Relaxed surfaces of CoNi (R-3m)

Miller indices refer to the conventional cell with roughly a = 2.5 Å, c = 12.1 Å. A slab's termination, or an adsorbate's site, needn't be the most stable one. Unless it was free, the lattice is the bulk crystal's, which may come from another functional.

A (02-21) slab (20 Co and 20 Ni atoms, net moment 51.8 μB), relaxed in r2SCAN:
40
Lattice="2.4522 0 0 0 16.3417 0 0 0 24.5984" pbc="T T F"
Ni 0 6.03 7.094
Co 1.226 4.014 7.623
Co 0 12.115 7.654
Ni 0 1.919 8.105
Ni 1.226 10.065 8.099
Co 0 7.986 8.548
Co 1.226 16.185 8.651
Ni 1.226 5.905 9.139
Ni 0 14.082 9.067
Co 0 3.792 9.673
Co 1.226 12.001 9.654
Ni 1.226 1.719 10.19
Ni 0 9.901 10.196
Co 1.226 7.817 10.681
Co 0 15.96 10.697
Ni 0 5.715 11.239
Ni 1.226 13.881 11.23
Co 1.226 3.629 11.797
Co 0 11.796 11.785
Ni 0 1.535 12.3
Ni 1.226 9.709 12.299
Co 0 7.616 12.802
Co 1.226 15.79 12.813
Ni 1.226 5.529 13.36
Ni 0 13.705 13.368
Co 0 3.427 13.917
Co 1.226 11.626 13.901
Ni 1.226 1.344 14.402
Ni 0 9.525 14.408
Co 1.226 7.452 14.925
Co 0 15.584 14.945
Ni 0 5.34 15.46
Ni 1.226 13.504 15.531
Co 0 11.401 15.947
Co 1.226 3.258 16.05
Ni 0 1.179 16.5
Ni 1.226 9.326 16.494
Co 1.226 15.471 16.945
Co 0 7.231 16.975
Ni 1.226 5.215 17.504
